Relaxed point defects in BiAsTe3 (P21/m)

Each is one defect in a periodic cell, named by the atoms that it adds and removes. Nearby atoms may have rearranged, and its site needn't be the most stable one. Unless it was free, the lattice is the bulk crystal's, which may come from another functional.

N in place of one Te atom (As10Bi10NTe29, charge -1), loosely relaxed in r2SCAN+rVV10:
50
Lattice="-7.1657 8.3543 -0.0793 -2.0278 0 10.9496 7.1657 12.5315 0.0793" pbc="T T T"
Te -1.963 9.353 0.233
Te -1.935 5.166 0.253
Te -1.954 13.562 0.286
Te 5.232 9.327 0.407
Te 5.52 13.541 0.642
Bi 0.793 5.233 1.541
Bi -6.099 9.363 1.573
Bi 0.767 9.39 1.56
Bi 0.725 13.483 1.661
Bi 0.891 17.689 1.682
Te -3.922 5.278 3.683
Te -0.39 7.234 3.72
Te -0.533 11.373 3.68
Te -0.317 3.073 3.753
Te 3.195 9.374 3.805
Te -4.005 13.475 3.789
Te 3.201 13.54 3.842
Te -0.396 15.613 3.757
Te -0.276 19.819 3.759
N -4.304 9.729 4.699
As -3.389 8.208 5.349
As 0.962 9.407 5.304
As 1.079 17.888 5.335
As 0.901 5.397 5.394
As -6.14 9.701 5.399
As -3.358 11.293 5.383
As 0.957 13.632 5.441
As -2.922 3.081 5.537
As 4.196 11.475 5.52
As -2.832 15.657 5.635
Te -1.67 1.013 7.099
Te -5.291 7.345 7.108
Te 1.951 7.334 7.12
Te 1.942 11.427 7.07
Te 1.977 15.601 7.11
Te -1.647 17.71 7.139
Te -1.693 5.091 7.163
Te -1.647 9.345 7.198
Te -5.366 11.656 7.24
Te -1.617 13.611 7.174
Bi -2.831 7.223 9.233
Bi -2.668 3.092 9.335
Bi -2.839 11.463 9.315
Bi -2.676 15.627 9.417
Bi 4.304 11.415 9.541
Te -7.253 7.214 10.512
Te -7.174 11.442 10.533
Te -0.106 7.259 10.577
Te -0.094 11.458 10.604
Te -0.002 15.57 10.724

N in place of one Te atom (As10Bi10NTe29, charge +1), loosely relaxed in r2SCAN+rVV10:
50
Lattice="-7.1657 8.3543 -0.0793 -2.0278 0 10.9496 7.1657 12.5315 0.0793" pbc="T T T"
Te -1.94 5.18 0.222
Te -1.942 9.286 0.162
Te -1.948 13.49 0.318
Te -1.886 17.649 0.543
Te 5.469 13.549 0.632
Bi 0.795 5.208 1.444
Bi 0.754 9.252 1.472
Bi -6.125 9.364 1.479
Bi 0.808 13.502 1.62
Bi 1.04 17.646 1.695
Te -0.417 3.039 3.738
Te -0.378 7.178 3.687
Te -0.456 11.381 3.698
Te -3.88 13.671 3.718
Te -0.242 19.798 3.74
Te -3.841 5.246 3.815
Te 3.186 9.387 3.845
Te 3.216 13.512 3.824
Te -0.342 15.634 3.768
N -4.698 10.03 5.214
As 1 5.319 5.303
As 0.893 9.37 5.314
As -6.617 9.455 5.281
As -2.674 11.996 5.435
As 1.01 13.644 5.394
As 1.122 17.769 5.422
As -2.942 3.115 5.481
As -3.641 8.497 5.462
As -2.897 15.885 5.567
As 4.16 11.445 5.655
Te -5.079 11.35 6.849
Te 1.944 7.282 7.09
Te -1.71 9.332 7.105
Te 1.903 11.404 7.1
Te 1.946 15.597 7.116
Te -1.844 0.894 7.235
Te -1.572 4.988 7.166
Te -5.331 7.276 7.223
Te -1.535 13.674 7.172
Te -1.655 17.741 7.175
Bi -2.828 7.135 9.107
Bi -2.688 3.073 9.317
Bi -2.795 11.445 9.347
Bi -2.868 15.688 9.513
Bi 4.244 11.387 9.606
Te -7.143 11.424 10.428
Te -7.269 7.205 10.487
Te -0.055 7.233 10.552
Te -0.063 11.423 10.611
Te -0.068 15.556 10.611

N in place of one Te atom (As10Bi10NTe29, atomic moments summing to 0.6 μB), loosely relaxed in r2SCAN+rVV10:
50
Lattice="-7.1657 8.3543 -0.0793 -2.0278 0 10.9496 7.1657 12.5315 0.0793" pbc="T T T"
Te 5.283 9.358 0.31
Te 5.258 13.599 0.342
Te -1.91 5.456 0.37
Te -1.866 13.472 0.44
Te 1.498 8.186 0.495
Bi -6.41 9.347 1.585
Bi 0.949 13.407 1.602
Bi 0.805 17.707 1.555
Bi 0.753 5.338 1.693
Bi -1.271 9.177 1.653
Te -0.395 3.211 3.72
Te -0.364 11.36 3.661
Te -0.417 19.741 3.675
Te -3.94 5.209 3.757
Te -3.985 9.375 3.774
Te 3.196 9.389 3.843
Te -3.954 13.582 3.804
Te -0.333 15.608 3.751
Te 3.3 13.556 3.887
Te -0.391 7.2 4.027
As 0.928 9.306 5.328
As 0.949 17.713 5.325
As -2.813 3.241 5.538
As 0.971 5.13 5.528
As -6.257 9.378 5.511
As 4.148 11.315 5.52
As -2.871 11.485 5.471
As 1.099 13.671 5.495
As -2.912 15.62 5.526
As -2.925 7.333 5.551
Te -5.18 11.4 7.022
Te -5.275 7.302 7.083
Te -1.616 9.397 7.091
Te -1.605 13.524 7.112
Te 2.005 15.662 7.117
Te -1.642 5.274 7.176
Te 1.962 7.259 7.173
Te 1.97 11.463 7.152
Te -1.609 17.679 7.206
Te -1.544 1.17 7.265
Bi -2.723 15.545 9.346
Bi -2.667 3.21 9.428
Bi 4.418 11.474 9.363
Bi -2.865 7.748 9.459
Bi -2.906 11.325 9.465
N -3.707 9.526 10.464
Te -7.203 7.334 10.591
Te -0.111 11.284 10.562
Te -0.019 15.538 10.62
Te -7.185 11.587 10.675

N in place of one Te atom (As10Bi10NTe29, charge +3), loosely relaxed in r2SCAN+rVV10:
50
Lattice="-7.1657 8.3543 -0.0793 -2.0278 0 10.9496 7.1657 12.5315 0.0793" pbc="T T T"
Te -1.807 5.338 0.286
Te -1.877 9.454 0.275
Te -1.805 13.594 0.313
Te 5.269 13.597 0.346
Te -1.87 17.703 0.278
Bi -6.264 9.396 1.447
Bi 0.837 17.706 1.437
Bi 0.873 9.419 1.508
Bi 1.037 13.531 1.467
Bi 0.925 5.196 1.677
Te -0.538 19.611 3.533
Te -0.417 3.012 3.724
Te -0.271 11.538 3.717
Te -0.386 15.666 3.734
Te -3.897 5.305 3.825
Te -4.004 9.406 3.792
Te -0.325 7.206 3.877
Te 3.192 9.42 3.908
Te 3.29 13.683 3.863
Te -3.9 13.441 4.002
As -6.417 9.352 4.948
As 0.704 17.67 5.235
As 0.968 9.624 5.356
As 1.006 13.592 5.392
As -2.988 3.16 5.528
As 0.934 5.524 5.532
As -3.057 7.13 5.534
As 4.298 11.517 5.575
As -2.908 15.701 5.563
As -2.859 11.505 5.765
Te 1.986 11.525 7.078
Te 1.947 15.686 7.149
Te -1.588 17.772 7.08
Te -1.674 1.03 7.174
Te -1.601 5.268 7.198
Te 1.974 7.387 7.203
Te -1.493 13.598 7.173
Te -5.191 7.142 7.286
N -3.797 11.032 7.272
Te -5.54 10.084 7.475
Bi -2.78 3.126 9.337
Bi -2.71 15.617 9.336
Bi -2.681 7.302 9.394
Bi -2.716 11.569 9.354
Bi 4.406 11.521 9.452
Te -7.173 7.275 10.462
Te 0.049 15.63 10.493
Te 0.144 11.405 10.634
Te -7.173 11.52 10.568
Te 0.039 7.234 10.72

N in place of one Te atom (As10Bi10NTe29, charge +2, atomic moments summing to 0.6 μB), loosely relaxed in r2SCAN+rVV10:
50
Lattice="-7.1657 8.3543 -0.0793 -2.0278 0 10.9496 7.1657 12.5315 0.0793" pbc="T T T"
Te -1.887 5.37 0.171
Te -1.923 9.359 0.296
Te -1.901 13.535 0.344
Te 5.077 13.557 0.443
Te 5.138 9.362 0.474
Bi -6.496 9.342 1.549
Bi 0.78 5.164 1.609
Bi 0.784 9.381 1.554
Bi 0.731 17.741 1.648
Bi 0.874 13.551 1.679
Te -3.959 5.078 3.745
Te -4.148 9.891 3.723
Te -0.377 3.138 3.815
Te -0.244 7.169 3.845
Te -0.37 11.467 3.787
Te -0.401 15.653 3.831
Te -3.935 13.726 3.931
Te -0.412 19.819 3.913
Te 3.176 9.448 4.003
Te 3.256 13.563 3.964
N -2.726 8.692 4.36
As -2.834 7.152 5.216
As -6.229 9.511 5.431
As 0.959 9.571 5.468
As 0.973 13.585 5.479
As 0.966 17.757 5.47
As -2.902 3.065 5.635
As 0.955 5.391 5.553
As -3.001 11.868 5.608
As 4.3 11.519 5.718
As -2.88 15.84 5.695
Te -5.07 7.375 6.949
Te -5.169 11.513 7.22
Te 1.921 11.495 7.216
Te -1.591 13.637 7.242
Te 1.96 15.625 7.211
Te -1.629 0.996 7.289
Te 1.949 7.392 7.28
Te -1.541 17.799 7.263
Te -1.474 5 7.369
Bi -2.687 7.264 9.228
Bi -2.773 3.046 9.419
Bi -2.848 11.518 9.448
Bi -2.808 15.689 9.462
Bi 4.287 11.482 9.577
Te -7.281 7.277 10.618
Te -7.244 11.359 10.649
Te -0.046 7.247 10.657
Te -0.056 11.454 10.694
Te -0.072 15.684 10.721

Pd in place of one Bi atom (As10Bi9PdTe30, charge -1), loosely relaxed in r2SCAN+rVV10:
50
Lattice="-7.1657 8.3543 -0.0793 -2.0278 0 10.9496 7.1657 12.5315 0.0793" pbc="T T T"
Te -5.376 7.65 0.06
Te -5.386 11.138 0.067
Te -1.926 9.387 0.226
Te -1.937 13.581 0.246
Te -1.965 5.226 0.308
Te 5.221 9.413 0.431
Te 5.078 13.569 0.35
Bi 0.795 9.375 1.544
Bi 0.76 13.576 1.589
Bi 0.766 5.203 1.654
Bi 0.775 17.771 1.659
Pd -6.411 9.384 1.855
Te -0.324 2.935 3.583
Te -0.37 20.026 3.584
Te -0.386 11.455 3.705
Te -0.422 15.634 3.75
Te -3.939 5.273 3.789
Te -0.424 7.321 3.762
Te -4.034 9.387 3.757
Te 3.214 9.404 3.806
Te -3.938 13.556 3.766
Te 3.194 13.609 3.834
As -6.304 9.399 5.3
As 0.972 9.445 5.336
As 0.976 5.247 5.433
As -2.973 7.354 5.449
As 0.965 13.615 5.416
As 0.928 17.813 5.443
As -2.874 3.159 5.521
As -3.004 11.365 5.459
As -2.903 15.643 5.487
As 4.262 11.553 5.601
Te -5.27 7.305 7.042
Te -5.237 11.462 7.038
Te -1.671 1.044 7.128
Te 1.929 7.272 7.08
Te 1.992 11.493 7.102
Te 1.973 15.711 7.083
Te -1.647 17.794 7.135
Te -1.581 5.121 7.183
Te -1.625 9.4 7.152
Te -1.585 13.664 7.187
Bi -2.786 7.253 9.287
Bi -2.767 11.481 9.284
Bi -2.764 15.673 9.317
Bi -2.804 3.05 9.523
Bi 4.359 11.566 9.629
Te -0.085 7.205 10.583
Te -0.076 11.492 10.612
Te -0.092 15.715 10.616

Pd in place of one Bi atom (As10Bi9PdTe30, charge +1), loosely relaxed in r2SCAN+rVV10:
50
Lattice="-7.1657 8.3543 -0.0793 -2.0278 0 10.9496 7.1657 12.5315 0.0793" pbc="T T T"
Te -5.356 7.604 0.099
Te -5.322 11.175 0.125
Te -2.031 5.229 0.204
Te -1.958 13.533 0.237
Te -1.886 9.392 0.262
Te 5.197 9.401 0.359
Te 5.572 13.564 0.652
Bi 0.834 9.375 1.526
Bi 0.608 5.246 1.64
Bi 0.733 13.578 1.558
Bi 0.688 17.717 1.698
Pd -6.412 9.389 1.896
Te -4.168 9.386 3.62
Te -0.345 19.979 3.618
Te -0.326 2.983 3.669
Te -0.472 7.319 3.747
Te -0.414 11.467 3.727
Te -3.983 5.161 3.775
Te 3.221 9.429 3.848
Te 3.219 13.542 3.827
Te -3.989 13.657 3.753
Te -0.451 15.619 3.755
As 0.904 5.32 5.402
As -3.033 7.24 5.402
As 0.913 9.487 5.384
As 0.946 13.504 5.369
As -3.007 15.686 5.433
As -2.924 3.071 5.479
As -6.217 9.451 5.456
As -2.998 11.587 5.499
As 0.937 17.707 5.475
As 4.295 11.494 5.561
Te -5.26 7.268 7.044
Te -1.665 5.217 7.089
Te 1.883 7.312 7.091
Te -1.669 9.414 7.075
Te -5.243 11.533 7.088
Te 2.005 11.469 7.073
Te -1.673 13.533 7.063
Te 1.972 15.652 7.091
Te -1.659 1.042 7.174
Te -1.622 17.77 7.215
Bi -2.784 7.301 9.27
Bi -2.698 11.457 9.305
Bi -2.825 15.669 9.342
Bi -2.654 3.075 9.491
Bi 4.482 11.512 9.572
Te -0.094 7.197 10.596
Te -0.003 11.497 10.642
Te -0.117 15.68 10.613

Pd in place of one Bi atom (As10Bi9PdTe30, charge -3), relaxed in r2SCAN+rVV10:
50
Lattice="-7.1657 8.3543 -0.0793 -2.0278 0 10.9496 7.1657 12.5315 0.0793" pbc="T T T"
Te -1.962 9.378 0.245
Pd 0.44 1.087 0.279
Te -1.949 13.626 0.29
Te -1.868 5.186 0.365
Te 4.936 13.586 0.426
Te 5.266 9.488 0.473
Bi 0.928 5.104 1.559
Bi 0.877 17.815 1.559
Bi 0.721 9.362 1.667
Bi 0.744 13.569 1.693
Te -0.361 3.095 3.746
Te -4.023 9.396 3.717
Te -0.444 11.424 3.721
Te -0.391 19.889 3.747
Te -3.956 5.288 3.81
Te -0.407 7.237 3.776
Te 3.185 9.37 3.85
Te -3.948 13.531 3.822
Te -0.411 15.684 3.784
Te 3.183 13.614 3.851
As -6.332 9.333 5.189
As 0.846 5.084 5.37
As -3.083 11.324 5.435
As 0.836 17.823 5.405
As -2.876 3.206 5.549
As -2.96 7.331 5.462
As 0.988 9.451 5.458
As 1.008 13.688 5.502
As 4.285 11.52 5.636
As -2.959 15.639 5.6
Te -1.644 1.032 7.093
Te -1.636 5.193 7.11
Te -5.247 7.314 7.052
Te -5.262 11.426 7.071
Te 1.969 11.493 7.146
Te 1.961 15.688 7.134
Te -1.641 17.804 7.137
Te 1.941 7.321 7.197
Te -1.635 9.398 7.221
Te -1.599 13.687 7.263
Bi -2.787 7.279 9.347
Bi -2.806 11.51 9.292
Bi -2.806 15.723 9.361
Bi -2.749 2.988 9.591
Bi 4.445 11.651 9.693
Te -0.073 7.29 10.641
Te -7.049 11.446 10.603
Te -7.058 7.369 10.725
Te -0.136 11.465 10.684
Te -0.09 15.651 10.684

Pd in place of one Bi atom (As10Bi9PdTe30, charge -2, atomic moments summing to 0.7 μB), loosely relaxed in r2SCAN+rVV10:
50
Lattice="-7.1657 8.3543 -0.0793 -2.0278 0 10.9496 7.1657 12.5315 0.0793" pbc="T T T"
Te -1.892 5.166 0.33
Te -1.944 9.379 0.274
Te -1.958 13.624 0.278
Pd 0.381 1.051 0.404
Te 5.26 9.501 0.45
Te 4.946 13.583 0.472
Bi 0.851 5.116 1.62
Bi 0.841 17.823 1.588
Bi 0.744 9.378 1.668
Bi 0.73 13.576 1.689
Te -4.005 9.401 3.733
Te -0.438 11.417 3.702
Te -0.379 19.902 3.743
Te -0.364 3.089 3.755
Te -3.954 5.3 3.805
Te -0.387 7.228 3.762
Te -3.954 13.524 3.825
Te 3.189 13.619 3.844
Te -0.411 15.7 3.754
Te 3.208 9.37 3.862
As -6.312 9.343 5.204
As 0.856 5.069 5.382
As -3.062 11.329 5.445
As 0.838 17.866 5.399
As -2.891 3.219 5.532
As -2.958 7.338 5.468
As 1.006 9.438 5.464
As 1.024 13.706 5.495
As 4.28 11.516 5.614
As -2.969 15.63 5.592
Te -5.24 7.321 7.035
Te -1.634 1.038 7.09
Te -1.644 5.179 7.129
Te -5.252 11.423 7.071
Te 1.973 11.497 7.129
Te 1.959 15.691 7.133
Te -1.644 17.815 7.14
Te 1.941 7.319 7.188
Te -1.621 9.392 7.216
Te -1.597 13.676 7.264
Bi -2.785 11.509 9.293
Bi -2.796 15.712 9.348
Bi -2.775 7.287 9.36
Bi -2.723 2.989 9.53
Bi 4.453 11.636 9.63
Te -0.077 7.23 10.633
Te -7.109 11.353 10.646
Te -7.094 7.435 10.694
Te -0.115 11.47 10.672
Te -0.089 15.686 10.679

Pd in place of one Bi atom (As10Bi9PdTe30, atomic moments summing to 0.7 μB), relaxed in r2SCAN+rVV10:
50
Lattice="-7.1657 8.3543 -0.0793 -2.0278 0 10.9496 7.1657 12.5315 0.0793" pbc="T T T"
Te -5.403 7.639 0.058
Te -5.382 11.169 0.073
Te -1.906 9.405 0.246
Te -1.941 13.563 0.242
Te -1.981 5.25 0.282
Te 5.23 9.383 0.391
Te 5.367 13.564 0.549
Bi 0.813 9.382 1.551
Bi 0.745 13.569 1.576
Bi 0.709 5.239 1.672
Bi 0.758 17.75 1.68
Pd -6.491 9.402 1.833
Te -0.334 2.964 3.635
Te -0.37 20.017 3.61
Te -4.091 9.382 3.722
Te -0.4 11.459 3.723
Te -3.957 5.226 3.787
Te -0.436 7.335 3.765
Te 3.221 9.421 3.827
Te -3.964 13.598 3.776
Te 3.201 13.583 3.841
Te -0.433 15.625 3.753
As -3.001 7.323 5.437
As -6.297 9.399 5.357
As 0.953 9.466 5.357
As 0.934 13.579 5.401
As -2.889 3.113 5.506
As 0.966 5.286 5.461
As -3.019 11.425 5.453
As -2.925 15.664 5.485
As 0.945 17.76 5.468
As 4.255 11.546 5.574
Te -5.266 7.291 7.047
Te -1.675 1.047 7.147
Te 1.93 7.301 7.108
Te -1.645 9.406 7.116
Te -5.237 11.484 7.06
Te 1.987 11.495 7.095
Te -1.622 13.607 7.127
Te 1.963 15.684 7.081
Te -1.624 5.157 7.169
Te -1.634 17.786 7.183
Bi -2.781 7.288 9.293
Bi -2.737 11.476 9.291
Bi -2.738 15.653 9.325
Bi -2.751 3.094 9.499
Bi 4.372 11.526 9.589
Te -0.086 7.211 10.601
Te -0.038 11.497 10.631
Te -0.065 15.697 10.65

V in place of one As atom (As9Bi10Te30V, charge +2), relaxed in r2SCAN+rVV10:
50
Lattice="-7.1657 8.3543 -0.0793 -2.0278 0 10.9496 7.1657 12.5315 0.0793" pbc="T T T"
Te -1.941 5.193 0.262
Te -1.996 9.393 0.311
Te 5.268 9.443 0.339
Te -1.993 13.615 0.304
Te 5.253 13.579 0.329
Bi -6.369 9.382 1.435
Bi 0.753 5.221 1.586
Bi 0.688 9.396 1.581
Bi 0.706 13.56 1.589
Bi 0.84 17.718 1.563
Te -3.926 5.23 3.777
Te -0.433 11.474 3.823
Te -3.979 13.583 3.804
Te 3.23 13.564 3.824
Te -0.376 15.712 3.795
Te -0.393 7.261 3.854
Te -4.1 9.417 3.918
Te 3.21 9.421 3.873
Te -0.276 19.941 3.947
Te -0.271 2.988 3.976
As -2.893 3.102 5.441
V -6.319 9.373 5.363
As 0.923 9.475 5.449
As 0.955 13.552 5.407
As 0.963 5.284 5.495
As -2.913 7.305 5.493
As 4.244 11.471 5.532
As -2.949 15.72 5.498
As 0.99 17.695 5.45
As -2.998 11.509 5.585
Te -1.472 1.054 7.008
Te -5.28 7.432 6.995
Te -1.632 5.261 7.133
Te -5.308 11.36 7.062
Te 1.987 11.517 7.137
Te 1.991 15.648 7.128
Te 1.956 7.305 7.168
Te -1.607 9.414 7.211
Te -1.623 13.525 7.171
Te -1.599 17.721 7.161
Bi -2.79 3.172 9.314
Bi -2.874 7.324 9.302
Bi -2.906 11.489 9.346
Bi -2.807 15.646 9.318
Bi 4.41 11.462 9.403
Te -7.21 7.303 10.542
Te -7.247 11.48 10.571
Te -0.151 7.282 10.675
Te -0.159 11.452 10.658
Te -0.09 15.613 10.659

V in place of one As atom (As9Bi10Te30V, atomic moments summing to 1.8 μB), loosely relaxed in r2SCAN+rVV10:
50
Lattice="-7.1657 8.3543 -0.0793 -2.0278 0 10.9496 7.1657 12.5315 0.0793" pbc="T T T"
Te -1.942 5.189 0.265
Te -1.958 9.398 0.31
Te 5.245 9.445 0.349
Te -1.964 13.617 0.296
Te 5.269 13.59 0.366
Bi -6.379 9.39 1.507
Bi 0.738 5.239 1.567
Bi 0.738 9.401 1.578
Bi 0.733 13.552 1.596
Bi 0.785 17.741 1.612
Te -3.945 5.25 3.772
Te -0.374 7.257 3.789
Te 3.216 9.405 3.849
Te -0.409 11.465 3.794
Te -3.972 13.577 3.811
Te 3.215 13.564 3.83
Te -0.368 15.686 3.785
Te -0.324 3.082 3.922
Te -4.012 9.409 3.866
Te -0.35 19.908 3.909
V -6.358 9.393 5.423
As 0.955 9.456 5.431
As 0.975 13.544 5.426
As -2.893 3.136 5.468
As 0.934 5.258 5.453
As -2.964 7.365 5.468
As -3.003 11.414 5.513
As 4.254 11.452 5.522
As -2.955 15.64 5.508
As 0.983 17.693 5.456
Te -5.25 7.367 7.034
Te -1.601 1.051 7.067
Te -5.267 11.412 7.071
Te 1.961 11.491 7.131
Te 1.967 15.644 7.144
Te -1.626 5.213 7.168
Te 1.959 7.311 7.162
Te -1.625 9.402 7.191
Te -1.635 13.59 7.211
Te -1.601 17.76 7.177
Bi -2.737 3.147 9.297
Bi -2.878 7.312 9.308
Bi -2.884 11.505 9.313
Bi -2.775 15.663 9.31
Bi 4.417 11.473 9.416
Te -7.223 7.3 10.572
Te -0.137 7.29 10.638
Te -7.223 11.467 10.584
Te -0.137 11.472 10.634
Te -0.087 15.651 10.693

V in place of one As atom (As9Bi10Te30V, charge -2, atomic moments summing to 1.9 μB), relaxed in r2SCAN+rVV10:
50
Lattice="-7.1657 8.3543 -0.0793 -2.0278 0 10.9496 7.1657 12.5315 0.0793" pbc="T T T"
Te -1.949 5.159 0.246
Te -1.974 9.387 0.294
Te 5.229 9.459 0.334
Te -1.963 13.622 0.285
Te 5.254 13.598 0.405
Bi 0.788 5.196 1.597
Bi -6.408 9.409 1.556
Bi 0.772 9.395 1.596
Bi 0.762 13.552 1.605
Bi 0.748 17.748 1.656
Te -3.957 5.269 3.781
Te -0.371 7.272 3.767
Te 3.225 9.366 3.849
Te -0.389 11.44 3.784
Te -3.969 13.561 3.786
Te 3.221 13.59 3.829
Te -0.377 15.65 3.765
Te -0.359 3.109 3.897
Te -3.977 9.416 3.889
Te -0.379 19.879 3.873
As 0.9 5.249 5.389
V -6.368 9.398 5.415
As 0.986 9.467 5.409
As 1.019 13.589 5.418
As 0.946 17.726 5.439
As -2.882 3.219 5.535
As -2.967 7.384 5.479
As -3.006 11.4 5.534
As 4.272 11.457 5.508
As -2.969 15.537 5.582
Te -1.589 1.029 7.031
Te -5.268 7.335 7.003
Te -5.273 11.438 7.048
Te 1.966 11.499 7.114
Te -1.616 5.176 7.162
Te 1.963 7.31 7.192
Te -1.644 9.406 7.173
Te -1.629 13.615 7.237
Te 1.96 15.651 7.169
Te -1.584 17.814 7.186
Bi -2.784 3.109 9.301
Bi -2.912 7.29 9.307
Bi -2.901 11.507 9.299
Bi -2.784 15.692 9.305
Bi 4.473 11.498 9.399
Te -7.211 7.3 10.593
Te -0.127 7.265 10.607
Te -7.209 11.459 10.609
Te -0.12 11.463 10.611
Te -0.083 15.677 10.714

V in place of one As atom (As9Bi10Te30V, charge -1, atomic moments summing to 2.5 μB), relaxed in r2SCAN+rVV10:
50
Lattice="-7.1657 8.3543 -0.0793 -2.0278 0 10.9496 7.1657 12.5315 0.0793" pbc="T T T"
Te -1.957 5.189 0.257
Te -1.962 9.392 0.285
Te 5.22 9.436 0.348
Te -1.966 13.612 0.285
Te 5.261 13.582 0.385
Bi 0.719 5.231 1.584
Bi -6.401 9.391 1.559
Bi 0.762 9.408 1.579
Bi 0.743 13.548 1.594
Bi 0.748 17.749 1.645
Te -3.951 5.266 3.777
Te -0.376 7.286 3.77
Te -0.399 11.465 3.794
Te -3.969 13.558 3.815
Te 3.218 13.575 3.845
Te -0.376 15.65 3.776
Te -0.341 3.114 3.902
Te -3.985 9.416 3.889
Te 3.227 9.397 3.859
Te -0.371 19.864 3.884
As 0.926 5.231 5.439
V -6.359 9.394 5.432
As 0.97 9.445 5.428
As 0.984 13.575 5.428
As -2.896 3.16 5.497
As -2.962 7.374 5.46
As -3 11.411 5.523
As 4.255 11.461 5.524
As -2.955 15.61 5.522
As 0.975 17.741 5.461
Te -5.245 7.34 7.019
Te -1.594 1.06 7.051
Te -5.271 11.439 7.056
Te 1.953 11.488 7.127
Te -1.606 5.188 7.172
Te 1.959 7.323 7.163
Te -1.625 9.397 7.18
Te -1.614 13.611 7.22
Te 1.967 15.64 7.151
Te -1.595 17.765 7.163
Bi -2.734 3.126 9.299
Bi -2.878 7.304 9.293
Bi -2.88 11.506 9.295
Bi -2.768 15.67 9.31
Bi 4.404 11.475 9.406
Te -7.237 7.304 10.584
Te -0.118 7.284 10.616
Te -7.218 11.448 10.604
Te -0.111 11.473 10.61
Te -0.081 15.669 10.697

V in place of one As atom (As9Bi10Te30V, charge +1, atomic moments summing to 1.2 μB), loosely relaxed in r2SCAN+rVV10:
50
Lattice="-7.1657 8.3543 -0.0793 -2.0278 0 10.9496 7.1657 12.5315 0.0793" pbc="T T T"
Te -1.943 5.199 0.261
Te -1.981 9.398 0.288
Te 5.266 9.433 0.34
Te -1.975 13.608 0.288
Te 5.267 13.575 0.348
Bi -6.37 9.389 1.486
Bi 0.751 5.228 1.58
Bi 0.707 9.406 1.576
Bi 0.722 13.553 1.58
Bi 0.823 17.733 1.579
Te -3.913 5.22 3.771
Te -0.38 7.274 3.828
Te -0.421 11.471 3.808
Te -3.966 13.578 3.801
Te 3.237 13.564 3.826
Te -0.369 15.69 3.785
Te -0.296 3.038 3.945
Te -4.027 9.397 3.871
Te 3.21 9.42 3.858
Te -0.316 19.915 3.893
As -2.938 7.316 5.448
V -6.331 9.386 5.403
As 0.944 9.477 5.44
As 0.968 13.561 5.41
As 0.994 17.698 5.434
As -2.878 3.104 5.469
As 0.966 5.274 5.478
As -3.004 11.44 5.514
As 4.248 11.482 5.52
As -2.94 15.698 5.505
Te -5.253 7.375 7.01
Te -1.544 1.042 7.059
Te -1.615 5.227 7.148
Te -5.27 11.408 7.067
Te 1.98 11.508 7.135
Te 1.983 15.65 7.128
Te 1.969 7.315 7.167
Te -1.607 9.409 7.19
Te -1.611 13.56 7.169
Te -1.581 17.734 7.163
Bi -2.748 3.163 9.315
Bi -2.867 7.315 9.285
Bi -2.879 11.49 9.304
Bi -2.761 15.651 9.302
Bi 4.419 11.46 9.402
Te -7.203 7.309 10.552
Te -7.219 11.471 10.573
Te -0.132 11.461 10.634
Te -0.141 7.279 10.655
Te -0.06 15.626 10.675

Co in place of one As atom (As9Bi10CoTe30), relaxed in r2SCAN+rVV10:
50
Lattice="-7.1657 8.3543 -0.0793 -2.0278 0 10.9496 7.1657 12.5315 0.0793" pbc="T T T"
Te -1.938 5.153 0.224
Te -1.984 9.382 0.341
Te 5.248 9.484 0.335
Te -1.978 13.643 0.299
Te 5.277 13.582 0.361
Bi -6.348 9.383 1.416
Bi 0.728 5.225 1.574
Bi 0.701 9.399 1.624
Bi 0.69 13.573 1.622
Bi 0.795 17.753 1.608
Te -3.925 5.279 3.763
Te -0.403 7.26 3.763
Te 3.227 9.386 3.844
Te -0.43 11.438 3.806
Te -3.983 13.536 3.807
Te 3.22 13.584 3.84
Te -0.376 15.704 3.767
Te -0.249 2.923 4
Te -4.209 9.416 4.027
Te -0.247 20.035 3.999
As -2.953 7.38 5.444
As 0.979 9.44 5.437
As 0.988 17.816 5.447
As -2.871 3.129 5.474
As 0.928 5.135 5.455
Co -6.339 9.396 5.452
As -2.987 11.392 5.526
As 4.285 11.491 5.52
As 0.999 13.611 5.457
As -2.98 15.622 5.499
Te -5.297 7.517 6.948
Te -1.462 1.042 6.993
Te -5.345 11.272 6.98
Te 1.98 11.504 7.127
Te -1.636 5.211 7.176
Te 1.957 7.277 7.177
Te -1.611 9.412 7.209
Te -1.647 13.587 7.24
Te 1.996 15.647 7.165
Te -1.589 17.747 7.155
Bi -2.717 3.136 9.272
Bi -2.893 7.324 9.307
Bi -2.894 11.503 9.332
Bi -2.79 15.676 9.293
Bi 4.43 11.467 9.374
Te -7.201 7.275 10.524
Te -0.17 7.278 10.645
Te -7.203 11.479 10.567
Te -0.183 11.468 10.62
Te -0.1 15.663 10.728

Co in place of one As atom (As9Bi10CoTe30, charge +2), loosely relaxed in r2SCAN+rVV10:
50
Lattice="-7.1657 8.3543 -0.0793 -2.0278 0 10.9496 7.1657 12.5315 0.0793" pbc="T T T"
Te -1.912 5.206 0.233
Te 5.218 9.501 0.327
Te -2.028 13.623 0.276
Te 5.197 13.601 0.254
Te -1.95 9.398 0.368
Bi -6.362 9.286 1.258
Bi 0.777 5.261 1.523
Bi 0.787 9.421 1.592
Bi 0.648 13.54 1.595
Bi 0.779 17.748 1.574
Te -3.989 5.186 3.751
Te -0.394 7.202 3.75
Te -0.469 11.476 3.799
Te 3.214 13.475 3.849
Te -3.915 13.692 3.827
Te -0.401 15.734 3.797
Te 3.277 9.413 3.873
Te 0.181 2.778 3.995
Te -4.506 9.816 3.958
Te -0.246 19.958 4.147
As -3.003 2.924 5.437
As 0.993 5.443 5.443
As 0.907 13.386 5.431
As 0.916 17.75 5.442
As -2.991 7.16 5.526
As 0.971 9.448 5.47
As 4.346 11.4 5.539
As -2.865 15.713 5.478
Co -6.363 9.309 5.671
As -3.062 11.618 5.652
Te -1.446 1.069 7.043
Te -1.687 5.39 7.031
Te -5.288 7.415 7.023
Te 1.891 11.423 7.137
Te 2.066 15.497 7.149
Te 1.944 7.372 7.158
Te -1.645 9.448 7.175
Te -5.336 11.339 7.173
Te -1.608 13.618 7.248
Te -1.555 17.742 7.201
Bi -2.779 3.136 9.315
Bi -2.868 7.397 9.293
Bi -2.898 11.459 9.327
Bi 4.4 11.462 9.338
Bi -2.811 15.669 9.364
Te -7.185 7.187 10.395
Te -0.111 7.303 10.617
Te -7.177 11.439 10.566
Te -0.113 11.495 10.675
Te -0.119 15.659 10.701
